Relaxed structures from a DFT study of these cases:
- S in place of one Si atom in the top plane of the Si-terminated MnP-type RhSi(011) surface; axes b < a < c
- S in place of one Si atom 1.4 Å below the Si-terminated MnP-type RhSi(011) surface; axes b < a < c
- S in place of one Si atom 2.6 Å below the Si-terminated MnP-type RhSi(011) surface; axes b < a < c
- S in place of one Si atom 4.2 Å below the Si-terminated MnP-type RhSi(011) surface; axes b < a < c

They can include metastable forms, forms that only their symmetry keeps from distorting, and reference structures, such as a clean host or a free molecule. Many lattices were held, and may come from another functional. Learned potentials proposed many of the starting structures, and made any amorphous part.

A slab (32 Rh, 1 S and 31 Si atoms), relaxed in rev-vdW-DF2 with the first 20 atoms held:
64
Lattice="9.0261 0 0 -2.1576 8.7645 0 0 0 23.6" pbc="T T F"
Si 0.008 1.305 5.5
Si 6.682 4.062 5.5
Si 3.442 5.688 5.5
Si 1.09 8.444 5.5
Rh -0.078 3.615 6.226
Rh 4.418 3.594 6.226
Rh -1.174 7.976 6.226
Rh 3.356 7.998 6.226
Rh 2.271 1.739 6.491
Rh 6.801 1.761 6.491
Rh 1.209 6.143 6.491
Rh 5.705 6.121 6.491
Si 4.537 1.292 7.217
Si 2.185 4.05 7.217
Si -1.054 5.675 7.217
Si 5.619 8.432 7.217
Si 1.077 0.468 8.293
Si 7.751 3.225 8.293
Si 4.511 4.85 8.293
Si 2.159 7.607 8.293
Rh 5.503 2.732 9.058
Rh 1.015 2.77 9.054
Rh -0.088 7.111 9.059
Rh 4.455 7.151 9.055
Rh 3.344 0.879 9.276
Rh 7.894 0.923 9.278
Rh 2.302 5.308 9.27
Rh 6.783 5.257 9.285
Si 5.63 0.446 9.999
Si 3.266 3.192 9.991
Si 0.041 4.828 10.002
Si 6.703 7.573 10.002
Si -0.213 2.378 11.1
Si 5.592 4.015 11.106
Si 3.23 6.766 11.1
Si -0.004 8.397 11.106
Rh 6.554 1.915 11.824
Rh 2.055 1.954 11.814
Rh 0.967 6.294 11.815
Rh 5.495 6.329 11.826
Rh 4.409 0.059 12.021
Rh 8.951 0.086 12.022
Rh 7.851 4.438 12.033
Rh 3.358 4.472 12.009
Si 4.321 2.365 12.773
Si 1.101 4.005 12.781
Si -1.256 6.754 12.79
Si 4.526 8.389 12.788
Si 0.96 1.478 13.969
Si 6.753 3.148 13.978
Si 4.36 5.803 13.965
Si 1.213 7.51 13.961
Rh 3.28 1.069 14.545
Rh 7.695 0.969 14.56
Rh 2.091 5.308 14.58
Rh 6.712 5.461 14.565
Rh -0.033 3.542 14.774
Rh 4.471 3.549 14.781
Rh 3.427 7.91 14.818
Rh -1.055 7.965 14.798
Si 5.702 7.473 15.326
Si 5.497 1.465 15.385
Si -0.089 5.868 15.392
S 2.23 3.061 15.651

A slab (32 Rh, 1 S and 31 Si atoms), relaxed in rev-vdW-DF2 with the first 20 atoms held:
64
Lattice="9.0261 0 0 -2.1576 8.7645 0 0 0 23.6" pbc="T T F"
Si 0.008 1.305 5.5
Si 6.682 4.062 5.5
Si 3.442 5.688 5.5
Si 1.09 8.444 5.5
Rh -0.078 3.615 6.226
Rh 4.418 3.594 6.226
Rh -1.174 7.976 6.226
Rh 3.356 7.998 6.226
Rh 2.271 1.739 6.491
Rh 6.801 1.761 6.491
Rh 1.209 6.143 6.491
Rh 5.705 6.121 6.491
Si 4.537 1.292 7.217
Si 2.185 4.05 7.217
Si -1.054 5.675 7.217
Si 5.619 8.432 7.217
Si 1.077 0.468 8.293
Si 7.751 3.225 8.293
Si 4.511 4.85 8.293
Si 2.159 7.607 8.293
Rh 5.495 2.74 9.03
Rh 1.015 2.772 9.049
Rh -0.092 7.126 9.08
Rh 4.464 7.148 9.053
Rh 3.342 0.88 9.288
Rh 7.895 0.927 9.257
Rh 2.313 5.305 9.271
Rh 6.785 5.268 9.28
Si 5.634 0.436 9.974
Si 3.252 3.177 10.02
Si 0.043 4.823 9.962
Si 6.698 7.596 10.028
Si -0.149 2.345 11.127
Si 5.588 4.013 11.076
Si 3.265 6.757 11.107
Si 0 8.442 11.146
Rh 6.591 1.896 11.75
Rh 0.971 6.3 11.765
Rh 5.519 6.32 11.838
Rh 2.122 1.994 11.928
Rh 4.438 0.041 12.014
Rh 8.967 0.09 12.029
Rh 7.832 4.444 11.982
Rh 3.399 4.46 12.035
Si 4.419 2.305 12.745
Si 1.017 4.048 12.684
Si -1.244 6.773 12.795
Si 4.57 8.417 12.821
Si 6.815 3.011 13.917
Si 1.24 7.426 13.912
Si 4.397 5.736 13.965
Si 2.251 2.887 14.383
Rh 2.092 5.277 14.494
Rh 6.773 5.383 14.516
Rh 3.357 0.899 14.609
Rh 4.566 3.453 14.746
Rh 7.761 0.918 14.84
Rh -0.055 3.452 14.805
Rh 3.491 7.831 14.813
Rh -0.994 7.888 14.905
Si 5.735 7.338 15.292
Si 5.495 1.374 15.431
Si -0.055 5.745 15.377
S 0.929 1.391 15.679

A slab (32 Rh, 1 S and 31 Si atoms), relaxed in rev-vdW-DF2 with the first 20 atoms held:
64
Lattice="9.0261 0 0 -2.1576 8.7645 0 0 0 23.6" pbc="T T F"
Si 0.008 1.305 5.5
Si 6.682 4.062 5.5
Si 3.442 5.688 5.5
Si 1.09 8.444 5.5
Rh -0.078 3.615 6.226
Rh 4.418 3.594 6.226
Rh -1.174 7.976 6.226
Rh 3.356 7.998 6.226
Rh 2.271 1.739 6.491
Rh 6.801 1.761 6.491
Rh 1.209 6.143 6.491
Rh 5.705 6.121 6.491
Si 4.537 1.292 7.217
Si 2.185 4.05 7.217
Si -1.054 5.675 7.217
Si 5.619 8.432 7.217
Si 1.077 0.468 8.293
Si 7.751 3.225 8.293
Si 4.511 4.85 8.293
Si 2.159 7.607 8.293
Rh 5.502 2.732 9.067
Rh 1.011 2.763 9.068
Rh -0.085 7.116 9.061
Rh 4.453 7.145 9.061
Rh 3.35 0.877 9.294
Rh 7.897 0.918 9.289
Rh 2.299 5.297 9.288
Rh 6.785 5.272 9.27
Si 5.641 0.432 9.989
Si 3.26 3.201 9.98
Si 0.031 4.821 10.016
Si 6.709 7.578 10.018
Si -0.169 2.349 11.131
Si 5.663 4.016 11.068
Si 3.272 6.721 11.12
Si 0.024 8.362 11.117
Rh 2.096 1.911 11.886
Rh 6.598 1.886 11.866
Rh 1.007 6.27 11.855
Rh 5.532 6.291 11.858
Rh 4.468 0.027 12.03
Rh 3.386 4.416 12.046
Rh 8.985 0.054 12.07
Rh 7.882 4.413 12.067
S 4.356 2.332 12.799
Si -1.223 6.723 12.839
Si 4.572 8.338 12.842
Si 1.111 3.984 12.867
Si 0.984 1.386 14.032
Si 6.91 3.095 14.034
Si 4.447 5.767 14.014
Si 1.268 7.456 14.002
Rh 3.35 1.027 14.519
Rh 7.752 0.908 14.636
Rh 6.788 5.401 14.641
Rh 2.192 5.274 14.65
Rh 4.607 3.483 14.804
Rh 0.072 3.477 14.929
Rh -1.001 7.901 14.872
Rh 3.479 7.866 14.871
Si 5.576 1.412 15.438
Si 2.345 3.019 15.407
Si -0.013 5.806 15.393
Si 5.757 7.41 15.393

A slab (32 Rh, 1 S and 31 Si atoms), relaxed in rev-vdW-DF2 with the first 20 atoms held:
64
Lattice="9.0261 0 0 -2.1576 8.7645 0 0 0 23.6" pbc="T T F"
Si 0.008 1.305 5.5
Si 6.682 4.062 5.5
Si 3.442 5.688 5.5
Si 1.09 8.444 5.5
Rh -0.078 3.615 6.226
Rh 4.418 3.594 6.226
Rh -1.174 7.976 6.226
Rh 3.356 7.998 6.226
Rh 2.271 1.739 6.491
Rh 6.801 1.761 6.491
Rh 1.209 6.143 6.491
Rh 5.705 6.121 6.491
Si 4.537 1.292 7.217
Si 2.185 4.05 7.217
Si -1.054 5.675 7.217
Si 5.619 8.432 7.217
Si 1.077 0.468 8.293
Si 7.751 3.225 8.293
Si 4.511 4.85 8.293
Si 2.159 7.607 8.293
Rh 1.013 2.759 9.049
Rh 5.494 2.761 9.04
Rh -0.082 7.108 9.06
Rh 4.463 7.142 9.06
Rh 3.36 0.868 9.289
Rh 7.884 0.928 9.281
Rh 2.318 5.289 9.301
Rh 6.792 5.252 9.278
Si 5.636 0.436 10.027
Si 3.225 3.164 10
Si 0.045 4.81 10.028
Si 6.716 7.577 10.013
Si -0.135 2.316 11.123
S 5.69 3.924 11.125
Si 3.283 6.721 11.12
Si 0.05 8.329 11.13
Rh 2.127 1.883 11.853
Rh 6.645 1.858 11.921
Rh 1.027 6.241 11.871
Rh 5.554 6.258 11.856
Rh 4.476 0.005 12.067
Rh 9.003 0.02 12.069
Rh 3.426 4.399 12.056
Rh 7.923 4.376 12.085
Si 1.174 3.943 12.841
Si 4.592 8.326 12.84
Si 4.348 2.264 12.885
Si -1.195 6.702 12.856
Si 1.051 1.326 14.021
Si 4.482 5.729 14.025
Si 1.302 7.428 14.025
Si 6.917 3.038 14.075
Rh 2.221 5.242 14.628
Rh 6.822 5.356 14.646
Rh 7.813 0.858 14.653
Rh 3.385 0.962 14.687
Rh 4.633 3.474 14.849
Rh 0.113 3.434 14.887
Rh -0.96 7.845 14.903
Rh 3.529 7.816 14.874
Si 5.614 1.368 15.405
Si 2.368 2.987 15.401
Si 0.029 5.751 15.392
Si 5.797 7.368 15.401
